Relaxed surfaces of OsAsP (Pmn21)

Miller indices refer to the conventional cell with roughly a = 3.0 Å, b = 5.3 Å, c = 6.1 Å. A slab's termination, or an adsorbate's site, needn't be the most stable one. Unless it was free, the lattice is the bulk crystal's, which may come from another functional.

A (110) slab (10 As, 10 Os and 10 P atoms), relaxed in r2SCAN:
30
Lattice="6.0547 0 0 0 6.0587 0 0 0 25.6808" pbc="T T F"
As 5.282 2.577 7.265
P 3.876 5.635 7.329
Os 5.96 4.862 7.731
Os 3.096 1.683 7.752
As 2.241 4.005 7.878
P 0.849 0.955 7.974
P 3.877 1.137 9.804
As 5.301 4.088 9.868
Os 0.015 0.435 10.185
Os 3.009 3.285 10.308
As 2.293 5.633 10.632
P 0.843 2.55 10.706
P 3.848 2.595 12.394
As 5.309 5.588 12.414
Os 6.049 1.878 12.803
Os 3.022 4.756 12.878
As 2.282 1.046 13.267
P 0.821 4.039 13.287
As 5.32 1.001 15.048
P 3.871 4.084 14.975
Os 6.036 3.349 15.373
Os 3.043 0.141 15.496
As 2.274 2.546 15.813
P 0.85 5.497 15.877
P 3.876 5.679 17.707
As 5.269 2.629 17.803
Os 2.932 1.772 17.95
Os 0.068 4.951 17.929
P 0.849 0.999 18.352
As 2.254 4.057 18.416

A (011) slab (8 As, 8 Os and 8 P atoms), relaxed in r2SCAN with the first 10 atoms held:
24
Lattice="2.9886 0 0 0 8.0272 0 0 0 29.9845" pbc="T T F"
P 1.494 6.029 12.248
Os 0 7.729 12.93
Os 1.494 3.834 13.066
As 1.494 1.493 13.853
P 0 4.275 14.844
As 0 6.627 15.141
P 1.494 1.462 16.223
Os 0 3.162 16.906
Os 1.494 7.294 17.042
As 1.494 4.953 17.828
As 0 6.79 7.523
P 1.494 2.563 8.401
Os 0 4.284 8.965
Os 1.494 0.324 9.054
As 1.494 6.022 9.935
P 0 0.774 10.816
As 0 3.158 11.146
P 0 7.73 18.85
As 0 2.086 19.167
P 1.494 4.971 20.12
Os 0 6.577 20.868
Os 1.494 2.814 21.043
As 1.494 0.399 21.874
P 0 4.274 22.199

A (100) slab (20 As, 20 Os and 20 P atoms), relaxed in r2SCAN:
60
Lattice="6.0547 0 0 0 10.5406 0 0 0 29.3231" pbc="T T F"
As 5.3 7.46 7.168
P 0.873 5.729 7.267
Os 3.03 6.505 7.268
P 3.866 4.905 8.627
As 2.264 8.341 8.565
Os 0.057 4.172 8.748
As 2.22 3.114 8.776
Os 5.959 9.167 8.798
P 3.922 10.058 8.863
As 5.32 2.197 10.013
P 0.805 0.392 10.065
Os 3.022 1.227 10.124
P 0.846 5.668 10.239
Os 3.019 6.482 10.222
As 5.304 7.408 10.241
As 2.25 3.096 11.684
Os 6.029 4.035 11.698
P 3.841 4.855 11.695
As 2.303 8.377 11.665
Os 0.022 9.332 11.684
P 3.896 10.146 11.681
Os 3.021 1.226 13.135
As 5.306 2.167 13.136
P 0.825 0.412 13.157
P 0.82 5.674 13.177
Os 3.02 6.497 13.183
As 5.309 7.448 13.18
As 2.276 3.098 14.671
Os 6.049 4.045 14.665
P 3.861 4.87 14.666
As 2.276 8.368 14.652
Os 6.049 9.315 14.658
P 3.861 10.14 14.657
P 0.82 0.404 16.146
Os 3.02 1.226 16.14
As 5.309 2.178 16.143
P 0.825 5.683 16.167
Os 3.021 6.496 16.188
As 5.306 7.437 16.187
Os 0.022 4.062 17.639
P 3.896 4.876 17.642
As 2.25 8.367 17.639
Os 6.029 9.305 17.625
P 3.841 10.125 17.628
As 2.303 3.106 17.658
P 0.846 0.398 19.084
Os 3.019 1.212 19.101
As 5.304 2.137 19.082
Os 3.022 6.497 19.199
P 0.805 5.663 19.258
As 5.32 7.467 19.311
Os 5.959 3.896 20.525
P 3.922 4.788 20.46
As 2.22 8.385 20.547
Os 0.057 9.443 20.575
P 3.866 10.175 20.696
As 2.264 3.071 20.758
P 0.873 0.458 22.056
Os 3.03 1.235 22.055
As 5.3 2.189 22.155

A (001) slab (6 As, 6 Os and 6 P atoms), relaxed in r2SCAN with the first 8 atoms held:
18
Lattice="2.9886 0 0 0 5.2703 0 0 0 31.0958" pbc="T T F"
P 0 0.403 11.796
As 1.494 3.099 13.245
Os 0 1.227 13.99
P 1.494 4.867 14.824
As 0 2.171 16.272
Os 1.494 4.043 17.017
P 0 0.403 17.851
As 1.494 3.099 19.299
As 1.494 3.125 7.08
Os 0 1.319 8.08
P 1.494 4.89 8.75
As 0 2.191 10.229
Os 1.494 4.054 10.972
Os 0 1.235 20.044
P 1.494 4.88 20.873
As 0 2.19 22.355
Os 1.494 4.122 22.953
P 0 0.402 23.918
